Relaxed structures from a DFT study of Mn2(CO)10 adsorbed on bare Cu(111)

They can include metastable forms and reference structures, such as a clean host or a free molecule. Learned potentials proposed many of the starting structures, and made any amorphous part.

The free adsorbate (10 C, 2 Mn and 10 O atoms), relaxed in rev-vdW-DF2:
22
pbc="F F F"
Mn -0.425 1.347 0.364
C -2.137 0.664 0.394
O -3.217 0.27 0.42
C -0.587 1.651 -1.446
O -0.698 1.873 -2.569
C -0.193 0.817 2.114
O -0.057 0.518 3.217
C -0.949 3.005 0.812
O -1.285 4.07 1.099
C 1.358 1.8 0.273
O 2.464 2.115 0.225
Mn 0.426 -1.347 -0.365
C 1.502 -0.536 -1.621
O 2.186 -0.061 -2.415
C -0.972 -1.332 -1.565
O -1.836 -1.354 -2.325
C 1.751 -1.134 0.898
O 2.59 -1.034 1.678
C 0.949 -3.005 -0.81
O 1.285 -4.071 -1.097
C -0.724 -1.93 0.953
O -1.432 -2.327 1.768

The free adsorbate (10 C, 2 Mn and 10 O atoms), relaxed in vdW-DF2:
22
pbc="F F F"
Mn -0.453 1.434 0.386
C -2.203 0.716 0.393
O -3.277 0.301 0.402
C -0.594 1.726 -1.477
O -0.686 1.927 -2.607
C -0.224 0.86 2.173
O -0.091 0.531 3.269
C -0.991 3.139 0.847
O -1.326 4.205 1.135
C 1.385 1.872 0.303
O 2.498 2.162 0.259
Mn 0.453 -1.434 -0.386
C 1.537 -0.579 -1.679
O 2.204 -0.08 -2.473
C -0.999 -1.401 -1.598
O -1.877 -1.403 -2.342
C 1.816 -1.186 0.902
O 2.653 -1.057 1.681
C 0.991 -3.139 -0.847
O 1.328 -4.204 -1.136
C -0.719 -2.009 0.983
O -1.426 -2.382 1.811

A slab (10 C, 108 Cu, 2 Mn and 10 O atoms), relaxed in rev-vdW-DF2 with the first 54 atoms held:
130
Lattice="13.2553 0 0 -6.6277 11.4794 0 0 0 30.399" pbc="T T F"
Cu 2.946 0 5.066
Cu 7.364 0 5.066
Cu 11.783 0 5.066
Cu 0.737 1.276 5.066
Cu 5.155 1.276 5.066
Cu 9.574 1.276 5.066
Cu -1.473 2.551 5.066
Cu 2.946 2.551 5.066
Cu 7.364 2.551 5.066
Cu 0.737 3.826 5.066
Cu 5.155 3.826 5.066
Cu 9.574 3.826 5.066
Cu -1.473 5.102 5.066
Cu 2.946 5.102 5.066
Cu 7.364 5.102 5.066
Cu -3.682 6.378 5.066
Cu 0.737 6.378 5.066
Cu 5.155 6.378 5.066
Cu -1.473 7.654 5.066
Cu 2.946 7.654 5.066
Cu 7.364 7.654 5.066
Cu -3.682 8.928 5.066
Cu 0.737 8.928 5.066
Cu 5.155 8.928 5.066
Cu -5.891 10.204 5.066
Cu -1.473 10.204 5.066
Cu 2.946 10.204 5.066
Cu 1.473 0 7.15
Cu 5.891 0 7.15
Cu 10.309 0 7.15
Cu -0.737 1.276 7.15
Cu 3.682 1.276 7.15
Cu 8.1 1.276 7.15
Cu 1.473 2.551 7.15
Cu 5.891 2.551 7.15
Cu 10.309 2.551 7.15
Cu -0.737 3.826 7.15
Cu 3.682 3.826 7.15
Cu 8.1 3.826 7.15
Cu -2.946 5.102 7.15
Cu 1.473 5.102 7.15
Cu 5.891 5.102 7.15
Cu -0.737 6.378 7.15
Cu 3.682 6.378 7.15
Cu 8.1 6.378 7.15
Cu -2.946 7.654 7.15
Cu 1.473 7.654 7.15
Cu 5.891 7.654 7.15
Cu -5.155 8.928 7.15
Cu -0.737 8.928 7.15
Cu 3.682 8.928 7.15
Cu -2.946 10.204 7.15
Cu 1.473 10.204 7.15
Cu 5.891 10.204 7.15
Cu 0.007 0.001 9.229
Cu 6.635 1.231 9.246
Cu 2.182 1.263 9.234
Cu 11.054 1.276 9.229
Cu 4.405 2.535 9.212
Cu 8.824 2.534 9.201
Cu 2.183 3.809 9.226
Cu 6.616 3.807 9.209
Cu 11.049 3.786 9.236
Cu -0.006 5.066 9.218
Cu 4.412 5.083 9.207
Cu 8.825 5.085 9.207
Cu -2.22 6.351 9.199
Cu 2.2 6.37 9.206
Cu 6.617 6.36 9.212
Cu 4.401 7.635 9.213
Cu 8.826 7.633 9.214
Cu -0.002 7.66 9.226
Cu -2.217 8.913 9.203
Cu 2.193 8.925 9.243
Cu 6.617 8.911 9.2
Cu -4.423 10.187 9.204
Cu 0.003 10.186 9.238
Cu 4.383 10.183 9.233
Cu 2.199 11.444 9.241
Cu -2.214 11.468 9.197
Cu -0.008 2.531 9.263
Cu 9.561 1.273 11.228
Cu 0.725 6.357 11.228
Cu -1.511 7.617 11.241
Cu -1.511 10.185 11.243
Cu 7.361 10.155 11.244
Cu 5.148 11.449 11.223
Cu 5.134 1.248 11.266
Cu 2.937 2.53 11.267
Cu 7.346 2.531 11.262
Cu 5.141 3.803 11.274
Cu 9.545 3.812 11.259
Cu -1.504 5.088 11.251
Cu 2.945 5.093 11.255
Cu 7.344 5.074 11.28
Cu 9.55 6.347 11.279
Cu 5.145 6.35 11.281
Cu 2.933 7.635 11.274
Cu 7.354 7.617 11.28
Cu -3.701 8.894 11.274
Cu 5.161 8.882 11.252
Cu -3.684 11.445 11.256
Cu 0.73 1.249 11.415
Cu -1.465 2.536 11.432
Cu 0.732 3.824 11.367
Cu 0.702 8.893 11.375
Cu 2.946 10.18 11.422
Cu 0.737 11.427 11.402
C 0.554 0.789 13.701
C 11.579 2.436 13.711
C 3.33 10.467 13.717
C 7.492 0.077 13.806
Mn 0.2 2.632 13.761
Mn 1.583 9.819 13.783
C -0.001 4.465 13.894
C -0.12 9.086 13.851
C 2.015 2.909 13.997
C 2.273 8.11 13.994
O -5.824 11.188 14.044
O 10.487 2.352 14.102
O 4.382 10.832 14.056
O 7.08 1.093 14.179
O -0.105 5.57 14.22
O -1.146 8.647 14.155
O 2.685 7.092 14.347
O 3.099 3.087 14.351
C 0.027 2.467 15.537
C 1.619 9.965 15.567
O -0.093 2.354 16.677
O 1.649 10.063 16.715

A slab (10 C, 108 Cu, 2 Mn and 10 O atoms), relaxed in vdW-DF2 with the first 54 atoms held:
130
Lattice="13.7917 0 0 -6.8958 11.9439 0 0 0 31.629" pbc="T T F"
Cu 3.065 0 5.271
Cu 7.662 0 5.271
Cu 12.259 0 5.271
Cu 0.766 1.327 5.271
Cu 5.363 1.327 5.271
Cu 9.961 1.327 5.271
Cu -1.533 2.655 5.271
Cu 3.065 2.655 5.271
Cu 7.662 2.655 5.271
Cu 0.767 3.981 5.271
Cu 5.363 3.981 5.271
Cu 9.961 3.981 5.271
Cu -1.533 5.308 5.271
Cu 3.065 5.308 5.271
Cu 7.662 5.308 5.271
Cu -3.831 6.636 5.271
Cu 0.766 6.636 5.271
Cu 5.363 6.636 5.271
Cu -1.533 7.963 5.271
Cu 3.065 7.963 5.271
Cu 7.662 7.963 5.271
Cu -3.831 9.289 5.271
Cu 0.767 9.289 5.271
Cu 5.363 9.289 5.271
Cu -6.13 10.617 5.271
Cu -1.533 10.617 5.271
Cu 3.065 10.617 5.271
Cu 1.533 0 7.439
Cu 6.13 0 7.439
Cu 10.726 0 7.439
Cu -0.766 1.327 7.439
Cu 3.831 1.327 7.439
Cu 8.428 1.327 7.439
Cu 1.533 2.655 7.439
Cu 6.13 2.655 7.439
Cu 10.726 2.655 7.439
Cu -0.766 3.981 7.439
Cu 3.831 3.981 7.439
Cu 8.428 3.981 7.439
Cu -3.065 5.308 7.439
Cu 1.533 5.308 7.439
Cu 6.13 5.308 7.439
Cu -0.767 6.636 7.439
Cu 3.831 6.636 7.439
Cu 8.428 6.636 7.439
Cu -3.065 7.963 7.439
Cu 1.533 7.963 7.439
Cu 6.13 7.963 7.439
Cu -5.363 9.289 7.439
Cu -0.767 9.289 7.439
Cu 3.831 9.289 7.439
Cu -3.065 10.617 7.439
Cu 1.533 10.617 7.439
Cu 6.13 10.617 7.439
Cu 2.282 1.301 9.577
Cu 6.892 1.271 9.617
Cu 11.496 1.325 9.611
Cu -0.025 2.637 9.608
Cu 4.584 2.632 9.574
Cu 9.177 2.626 9.573
Cu 11.486 3.943 9.603
Cu 2.252 3.951 9.616
Cu 6.878 3.953 9.581
Cu -0.018 5.268 9.597
Cu 4.581 5.279 9.581
Cu 9.176 5.284 9.578
Cu -2.305 6.59 9.593
Cu 2.283 6.606 9.573
Cu 6.88 6.609 9.587
Cu 4.585 7.935 9.578
Cu 9.18 7.934 9.584
Cu -0.004 7.964 9.61
Cu -2.313 9.26 9.579
Cu 2.268 9.264 9.603
Cu 6.879 9.263 9.584
Cu -4.614 10.588 9.584
Cu -0.002 10.587 9.608
Cu 4.563 10.589 9.59
Cu -2.312 11.915 9.578
Cu 2.271 11.908 9.597
Cu 6.877 11.916 9.578
Cu 0.752 1.275 11.705
Cu 5.327 1.287 11.72
Cu 9.937 1.296 11.697
Cu 3.046 2.604 11.723
Cu 7.633 2.618 11.72
Cu 5.338 3.938 11.739
Cu 9.917 3.95 11.71
Cu 3.048 5.266 11.721
Cu 7.632 5.269 11.746
Cu 0.751 6.601 11.696
Cu 5.343 6.591 11.746
Cu 9.932 6.593 11.737
Cu -1.56 7.917 11.713
Cu 3.059 7.91 11.711
Cu 7.638 7.921 11.746
Cu -3.862 9.244 11.74
Cu 5.341 9.244 11.738
Cu -1.567 10.578 11.709
Cu 7.638 10.567 11.74
Cu -3.857 11.897 11.74
Cu 5.338 11.898 11.714
Cu -1.553 5.254 11.769
Cu 3.032 10.572 11.757
Cu 12.25 2.628 11.887
Cu 0.712 3.932 11.865
Cu 0.747 9.271 11.886
Cu 0.748 11.873 11.875
C 1.2 4.083 14.748
C 7.438 0.463 14.751
C -0.061 1.722 14.827
C 11.37 2.955 14.788
Mn -0.62 3.538 14.846
C -1.168 5.358 14.793
C 1.37 8.705 14.78
C -0.88 10.138 14.828
Mn 0.974 10.557 14.849
C 2.824 10.992 14.804
O 7.163 1.578 14.865
O 10.281 2.588 14.909
O 2.304 4.399 14.867
O -1.48 6.46 14.932
O 1.599 7.579 14.9
O 3.934 11.275 14.944
O 0.276 0.627 14.952
O -1.997 9.885 14.956
C -0.606 3.569 16.688
C 0.988 10.576 16.691
O -0.599 3.589 17.842
O 0.997 10.588 17.845
